Relaxed crystal structures

MoGa31Sn8Sb16Te8 (Cm), relaxed in r2SCAN+rVV10:
{"group": "Cm", "cell": {"a": 17.338, "b": 17.321, "c": 12.36, "beta": 90.45}, "sites": [["Mo", "2a", 0.1455, 0, 0.1205], ["Ga", "2a", 0.882, 0, 0.1276], ["Ga", "2a", 0.6227, 0, 0.1269], ["Ga", "2a", 0.3822, 0, 0.1264], ["Ga", "4b", 0.3703, 0.2501, 0.1265], ["Ga", "4b", 0.129, 0.2476, 0.1273], ["Ga", "4b", 0.002, 0.1181, 0.878], ["Ga", "4b", 0.5004, 0.1206, 0.8732], ["Ga", "4b", 0.2523, 0.1341, 0.865], ["Ga", "4b", 0.7503, 0.1297, 0.875], ["Ga", "2a", 0.3708, 0, 0.6246], ["Ga", "2a", 0.1296, 0, 0.6259], ["Ga", "2a", 0.8698, 0, 0.6292], ["Ga", "2a", 0.6298, 0, 0.6264], ["Ga", "4b", 0.1202, 0.2506, 0.6265], ["Ga", "4b", 0.381, 0.2521, 0.6257], ["Ga", "4b", 0.2475, 0.1203, 0.3723], ["Ga", "4b", 0.7489, 0.1206, 0.3742], ["Ga", "4b", -0.0028, 0.1296, 0.3761], ["Ga", "4b", 0.4988, 0.1294, 0.3721], ["Sn", "2a", 0.0086, 0, 0.0128], ["Sn", "2a", 0.5023, 0, -0.0002], ["Sn", "4b", 0.2493, 0.2493, 0.0006], ["Sn", "2a", 0.2495, 0, 0.4994], ["Sn", "2a", 0.7498, 0, 0.5006], ["Sn", "4b", 0, 0.2506, 0.4993], ["Te", "2a", -0.0017, 0, 0.5018], ["Te", "2a", 0.5001, 0, 0.4987], ["Te", "4b", 0.2498, 0.2499, 0.5006], ["Te", "2a", 0.2629, 0, -0.0217], ["Te", "2a", 0.752, 0, 0.001], ["Te", "4b", -0.0005, 0.25, 0.0002], ["Sb", "4b", 0.1192, 0.1215, 0.2508], ["Sb", "4b", 0.373, 0.1248, 0.2494], ["Sb", "4b", 0.6242, 0.1259, 0.2498], ["Sb", "4b", 0.8733, 0.1251, 0.2507], ["Sb", "4b", 0.1242, 0.1251, 0.749], ["Sb", "4b", 0.3772, 0.1265, 0.7456], ["Sb", "4b", 0.6254, 0.1247, 0.7504], ["Sb", "4b", 0.876, 0.1244, 0.7533]]}

TcGa31Sn7Sb16AsTe8 (Cm), relaxed in r2SCAN+rVV10:
{"group": "Cm", "cell": {"a": 17.357, "b": 17.271, "c": 12.237, "beta": 89.95}, "sites": [["Tc", "2a", 0.1194, 0, 0.1041], ["Ga", "2a", 0.88, 0, 0.1218], ["Ga", "2a", 0.6211, 0, 0.1271], ["Ga", "2a", 0.3819, 0, 0.1278], ["Ga", "4b", 0.3704, 0.2494, 0.1267], ["Ga", "4b", 0.1292, 0.2473, 0.1277], ["Ga", "4b", -0.001, 0.1145, 0.881], ["Ga", "4b", 0.4997, 0.1214, 0.8724], ["Ga", "4b", 0.2516, 0.1285, 0.8757], ["Ga", "4b", 0.749, 0.1302, 0.8739], ["Ga", "2a", 0.3701, 0, 0.6246], ["Ga", "2a", 0.1299, 0, 0.627], ["Ga", "2a", 0.8704, 0, 0.6265], ["Ga", "2a", 0.6295, 0, 0.6258], ["Ga", "4b", 0.1194, 0.2479, 0.6292], ["Ga", "4b", 0.3803, 0.2512, 0.6262], ["Ga", "4b", 0.2465, 0.1192, 0.3686], ["Ga", "4b", 0.7501, 0.1204, 0.3724], ["Ga", "4b", 0.0021, 0.1279, 0.3704], ["Ga", "4b", 0.5001, 0.1301, 0.3744], ["As", "2a", -0.002, 0, 0.0079], ["Sn", "2a", 0.5013, 0, -0.0004], ["Sn", "4b", 0.2498, 0.2497, 0.0012], ["Sn", "2a", 0.2494, 0, 0.4985], ["Sn", "2a", 0.7502, 0, 0.4997], ["Sn", "4b", 0.0008, 0.2481, 0.4992], ["Te", "2a", 0, 0, 0.5008], ["Te", "2a", 0.5002, 0, 0.4999], ["Te", "4b", 0.2494, 0.249, 0.4999], ["Te", "2a", 0.2516, 0, 0.0042], ["Te", "2a", 0.7497, 0, -0.0014], ["Te", "4b", -0.0001, 0.248, 0.0009], ["Sb", "4b", 0.1222, 0.1153, 0.2383], ["Sb", "4b", 0.3749, 0.1248, 0.2513], ["Sb", "4b", 0.6248, 0.1261, 0.25], ["Sb", "4b", 0.8765, 0.1246, 0.2484], ["Sb", "4b", 0.1246, 0.1223, 0.7561], ["Sb", "4b", 0.375, 0.1253, 0.7487], ["Sb", "4b", 0.6249, 0.1254, 0.7495], ["Sb", "4b", 0.8751, 0.1234, 0.7531]]}

MoGa31Sn7Sb16AsTe8 (Cm), relaxed in r2SCAN+rVV10:
{"group": "Cm", "cell": {"a": 17.37, "b": 17.249, "c": 12.322, "beta": 89.91}, "sites": [["Mo", "2a", 0.1173, 0, 0.1035], ["Ga", "2a", 0.8812, 0, 0.1189], ["Ga", "2a", 0.6213, 0, 0.1268], ["Ga", "2a", 0.3819, 0, 0.1271], ["Ga", "4b", 0.3707, 0.2497, 0.1261], ["Ga", "4b", 0.1298, 0.2452, 0.129], ["Ga", "4b", -0.0029, 0.1155, 0.8747], ["Ga", "4b", 0.4999, 0.1219, 0.8735], ["Ga", "4b", 0.2522, 0.1292, 0.8724], ["Ga", "4b", 0.748, 0.1306, 0.8746], ["Ga", "2a", 0.3713, 0, 0.626], ["Ga", "2a", 0.13, 0, 0.626], ["Ga", "2a", 0.8691, 0, 0.6261], ["Ga", "2a", 0.6295, 0, 0.6254], ["Ga", "4b", 0.1193, 0.2485, 0.6286], ["Ga", "4b", 0.3798, 0.2509, 0.6256], ["Ga", "4b", 0.249, 0.1203, 0.373], ["Ga", "4b", 0.7506, 0.12, 0.3705], ["Ga", "4b", 0.0008, 0.1291, 0.3737], ["Ga", "4b", 0.5002, 0.1301, 0.3734], ["As", "2a", -0.0071, 0, -0.0049], ["Sn", "2a", 0.5016, 0, 0.0002], ["Sn", "4b", 0.2497, 0.2487, 0.0013], ["Sn", "2a", 0.2508, 0, 0.5003], ["Sn", "2a", 0.7497, 0, 0.4985], ["Sn", "4b", 0.0002, 0.2493, 0.5003], ["Te", "2a", -0.0008, 0, 0.5021], ["Te", "2a", 0.5005, 0, 0.4992], ["Te", "4b", 0.2498, 0.2504, 0.5007], ["Te", "2a", 0.256, 0, -0.0041], ["Te", "2a", 0.7496, 0, -0.0014], ["Te", "4b", 0.0004, 0.2465, 0.0009], ["Sb", "4b", 0.1237, 0.1176, 0.2499], ["Sb", "4b", 0.375, 0.125, 0.2508], ["Sb", "4b", 0.625, 0.1266, 0.2491], ["Sb", "4b", 0.8774, 0.1241, 0.2471], ["Sb", "4b", 0.1245, 0.1225, 0.7544], ["Sb", "4b", 0.3761, 0.1259, 0.7484], ["Sb", "4b", 0.6245, 0.1253, 0.7498], ["Sb", "4b", 0.8728, 0.1243, 0.7512]]}

MoGa32Sn7Sb16Te8 (P-42m), relaxed in r2SCAN+rVV10:
{"group": "P-42m", "cell": {"a": 12.255, "c": 12.312}, "sites": [["Mo", "1a", 0, 0, 0], ["Sn", "1d", 0.5, 0.5, 0], ["Sn", "2e", 0.5, 0, 0], ["Sn", "4n", 0.2496, 0.2496, 0.4999], ["Te", "1c", 0, 0, 0.5], ["Te", "1b", 0.5, 0.5, 0.5], ["Te", "2f", 0.5, 0, 0.5], ["Te", "4n", 0.2499, 0.2499, -0.0001], ["Sb", "8o", -0.0002, 0.2489, 0.249], ["Sb", "8o", 0.5002, 0.2499, 0.25], ["Ga", "4n", 0.1184, 0.1184, 0.1227], ["Ga", "4n", 0.3796, 0.3796, 0.1269], ["Ga", "8o", 0.1204, 0.6206, 0.1265], ["Ga", "4n", 0.3703, 0.3703, 0.6262], ["Ga", "4n", 0.1295, 0.1295, 0.6267], ["Ga", "8o", 0.37, 0.8704, 0.627]]}

MoGa31Sn7Sb16Te8Se (Cm), relaxed in r2SCAN+rVV10:
{"group": "Cm", "cell": {"a": 17.362, "b": 17.321, "c": 12.321, "beta": 89.9}, "sites": [["Mo", "2a", 0.1105, 0, 0.1011], ["Ga", "2a", 0.8769, 0, 0.1252], ["Ga", "2a", 0.6204, 0, 0.1275], ["Ga", "2a", 0.38, 0, 0.1268], ["Ga", "4b", 0.3704, 0.2489, 0.1257], ["Ga", "4b", 0.1307, 0.2474, 0.1327], ["Ga", "4b", -0.003, 0.1224, 0.8687], ["Ga", "4b", 0.4997, 0.1215, 0.8731], ["Ga", "4b", 0.253, 0.1281, 0.8755], ["Ga", "4b", 0.7478, 0.1313, 0.8751], ["Ga", "2a", 0.3705, 0, 0.6262], ["Ga", "2a", 0.1299, 0, 0.6249], ["Ga", "2a", 0.8704, 0, 0.6246], ["Ga", "2a", 0.6295, 0, 0.6254], ["Ga", "4b", 0.1192, 0.2488, 0.6288], ["Ga", "4b", 0.3789, 0.2498, 0.6251], ["Ga", "4b", 0.2478, 0.1205, 0.3714], ["Ga", "4b", 0.7511, 0.1196, 0.3708], ["Ga", "4b", 0.0037, 0.1304, 0.3738], ["Ga", "4b", 0.5003, 0.1297, 0.3743], ["Se", "2a", -0.0133, 0, -0.0135], ["Sn", "2a", 0.5004, 0, 0.0004], ["Sn", "4b", 0.249, 0.2486, 0.0019], ["Sn", "2a", 0.2507, 0, 0.4986], ["Sn", "2a", 0.7502, 0, 0.4987], ["Sn", "4b", -0.0003, 0.2497, 0.501], ["Te", "2a", 0, 0, 0.5003], ["Te", "2a", 0.5, 0, 0.5002], ["Te", "4b", 0.2495, 0.2502, 0.4999], ["Te", "2a", 0.2527, 0, -0.0019], ["Te", "2a", 0.7492, 0, -0.0018], ["Te", "4b", 0.0014, 0.2475, 0.0023], ["Sb", "4b", 0.1242, 0.1195, 0.2466], ["Sb", "4b", 0.3751, 0.1248, 0.2512], ["Sb", "4b", 0.6251, 0.1248, 0.2501], ["Sb", "4b", 0.8791, 0.1258, 0.2482], ["Sb", "4b", 0.1265, 0.1222, 0.7542], ["Sb", "4b", 0.3755, 0.1257, 0.7487], ["Sb", "4b", 0.6245, 0.1251, 0.7498], ["Sb", "4b", 0.8713, 0.1246, 0.7489]]}

MoGa31Sn8Sb16Te7I (Cm), relaxed in r2SCAN+rVV10:
{"group": "Cm", "cell": {"a": 17.342, "b": 17.432, "c": 12.349, "beta": 90.41}, "sites": [["Mo", "2a", 0.1487, 0, 0.1256], ["Ga", "2a", 0.8837, 0, 0.1282], ["Ga", "2a", 0.6241, 0, 0.1265], ["Ga", "2a", 0.3931, 0, 0.1394], ["Ga", "4b", 0.3712, 0.2503, 0.1256], ["Ga", "4b", 0.1282, 0.2523, 0.1291], ["Ga", "4b", 0.0013, 0.1169, 0.8801], ["Ga", "4b", 0.4997, 0.1212, 0.8729], ["Ga", "4b", 0.2509, 0.1424, 0.8578], ["Ga", "4b", 0.751, 0.1291, 0.8743], ["Ga", "2a", 0.369, 0, 0.6223], ["Ga", "2a", 0.1296, 0, 0.6238], ["Ga", "2a", 0.871, 0, 0.628], ["Ga", "2a", 0.6301, 0, 0.6266], ["Ga", "4b", 0.12, 0.2511, 0.6265], ["Ga", "4b", 0.381, 0.2527, 0.6251], ["Ga", "4b", 0.2445, 0.1218, 0.3712], ["Ga", "4b", 0.7494, 0.1202, 0.3744], ["Ga", "4b", -0.0009, 0.1306, 0.3735], ["Ga", "4b", 0.4993, 0.1293, 0.3738], ["Sn", "2a", 0.0115, 0, 0.0157], ["Sn", "2a", 0.5041, 0, -0.0023], ["Sn", "4b", 0.2486, 0.2513, 0.0024], ["Sn", "2a", 0.2484, 0, 0.4954], ["Sn", "2a", 0.7505, 0, 0.5006], ["Sn", "4b", 0.0001, 0.25, 0.4988], ["Te", "2a", -0.0009, 0, 0.4984], ["Te", "2a", 0.4996, 0, 0.4997], ["Te", "4b", 0.2496, 0.2504, 0.5008], ["I", "2a", 0.2654, 0, -0.0252], ["Te", "2a", 0.7535, 0, 0.0007], ["Te", "4b", -0.0001, 0.2504, -0.0007], ["Sb", "4b", 0.1196, 0.1267, 0.2456], ["Sb", "4b", 0.3724, 0.1267, 0.2518], ["Sb", "4b", 0.6241, 0.1232, 0.2507], ["Sb", "4b", 0.8737, 0.1253, 0.2504], ["Sb", "4b", 0.1222, 0.1249, 0.7474], ["Sb", "4b", 0.3771, 0.1264, 0.7435], ["Sb", "4b", 0.6252, 0.1245, 0.7505], ["Sb", "4b", 0.8765, 0.1241, 0.7524]]}

TcGa31Sn8Sb16Te7I (Cm), relaxed in r2SCAN+rVV10:
{"group": "Cm", "cell": {"a": 17.35, "b": 17.325, "c": 12.349, "beta": 90.23}, "sites": [["Tc", "2a", 0.1397, 0, 0.1182], ["Ga", "2a", 0.8811, 0, 0.1269], ["Ga", "2a", 0.6224, 0, 0.1271], ["Ga", "2a", 0.3909, 0, 0.1378], ["Ga", "4b", 0.3708, 0.2502, 0.1262], ["Ga", "4b", 0.1278, 0.2462, 0.129], ["Ga", "4b", 0.0007, 0.1173, 0.8793], ["Ga", "4b", 0.5001, 0.1213, 0.8733], ["Ga", "4b", 0.2509, 0.1408, 0.8593], ["Ga", "4b", 0.75, 0.1297, 0.8744], ["Ga", "2a", 0.3704, 0, 0.6231], ["Ga", "2a", 0.1298, 0, 0.6243], ["Ga", "2a", 0.8699, 0, 0.6283], ["Ga", "2a", 0.63, 0, 0.6264], ["Ga", "4b", 0.1197, 0.2505, 0.626], ["Ga", "4b", 0.3808, 0.2525, 0.6245], ["Ga", "4b", 0.2455, 0.1203, 0.3718], ["Ga", "4b", 0.7491, 0.1208, 0.374], ["Ga", "4b", -0.0002, 0.1286, 0.3721], ["Ga", "4b", 0.4998, 0.1299, 0.3732], ["Sn", "2a", 0.0094, 0, 0.0156], ["Sn", "2a", 0.5028, 0, -0.0017], ["Sn", "4b", 0.2486, 0.2506, 0.003], ["Sn", "2a", 0.2498, 0, 0.4983], ["Sn", "2a", 0.7501, 0, 0.5], ["Sn", "4b", 0.0004, 0.249, 0.498], ["Te", "2a", -0.0014, 0, 0.5007], ["Te", "2a", 0.5005, 0, 0.499], ["Te", "4b", 0.2494, 0.2496, 0.5003], ["I", "2a", 0.2594, 0, -0.0139], ["Te", "2a", 0.7513, 0, 0.0004], ["Te", "4b", -0.0004, 0.2501, 0], ["Sb", "4b", 0.121, 0.1165, 0.2444], ["Sb", "4b", 0.3731, 0.1264, 0.2524], ["Sb", "4b", 0.6245, 0.1262, 0.2496], ["Sb", "4b", 0.8737, 0.1251, 0.2507], ["Sb", "4b", 0.1224, 0.1247, 0.7483], ["Sb", "4b", 0.3775, 0.126, 0.7449], ["Sb", "4b", 0.625, 0.1249, 0.7502], ["Sb", "4b", 0.8758, 0.1244, 0.7528]]}

WGa31Sn8Sb16Te8 (Cm), relaxed in r2SCAN+rVV10:
{"group": "Cm", "cell": {"a": 17.346, "b": 17.321, "c": 12.352, "beta": 90.35}, "sites": [["W", "2a", 0.1442, 0, 0.1177], ["Ga", "2a", 0.8811, 0, 0.1271], ["Ga", "2a", 0.6221, 0, 0.1271], ["Ga", "2a", 0.3831, 0, 0.1287], ["Ga", "4b", 0.3704, 0.2501, 0.1265], ["Ga", "4b", 0.129, 0.2478, 0.1274], ["Ga", "4b", 0.0015, 0.118, 0.8777], ["Ga", "4b", 0.5001, 0.1206, 0.8732], ["Ga", "4b", 0.2515, 0.1345, 0.8654], ["Ga", "4b", 0.75, 0.1296, 0.8747], ["Ga", "2a", 0.3706, 0, 0.6248], ["Ga", "2a", 0.1296, 0, 0.6257], ["Ga", "2a", 0.8698, 0, 0.6288], ["Ga", "2a", 0.6297, 0, 0.6264], ["Ga", "4b", 0.12, 0.2505, 0.6266], ["Ga", "4b", 0.3807, 0.252, 0.6257], ["Ga", "4b", 0.2477, 0.1203, 0.3722], ["Ga", "4b", 0.7491, 0.1207, 0.3741], ["Ga", "4b", -0.0021, 0.1294, 0.3751], ["Ga", "4b", 0.4991, 0.1296, 0.3729], ["Sn", "2a", 0.0079, 0, 0.0128], ["Sn", "2a", 0.502, 0, -0.0001], ["Sn", "4b", 0.2493, 0.2497, 0.0009], ["Sn", "2a", 0.2495, 0, 0.4993], ["Sn", "2a", 0.7498, 0, 0.5004], ["Sn", "4b", 0.0001, 0.2502, 0.4994], ["Te", "2a", -0.0015, 0, 0.5014], ["Te", "2a", 0.5001, 0, 0.4991], ["Te", "4b", 0.2496, 0.2498, 0.5006], ["Te", "2a", 0.2625, 0, -0.0189], ["Te", "2a", 0.7512, 0, 0.0008], ["Te", "4b", -0.0004, 0.25, 0.0002], ["Sb", "4b", 0.1202, 0.1203, 0.2489], ["Sb", "4b", 0.3735, 0.1252, 0.2501], ["Sb", "4b", 0.6242, 0.1259, 0.2501], ["Sb", "4b", 0.8735, 0.125, 0.2506], ["Sb", "4b", 0.1239, 0.125, 0.7491], ["Sb", "4b", 0.3768, 0.1263, 0.7461], ["Sb", "4b", 0.6251, 0.1248, 0.7504], ["Sb", "4b", 0.8757, 0.1244, 0.7531]]}
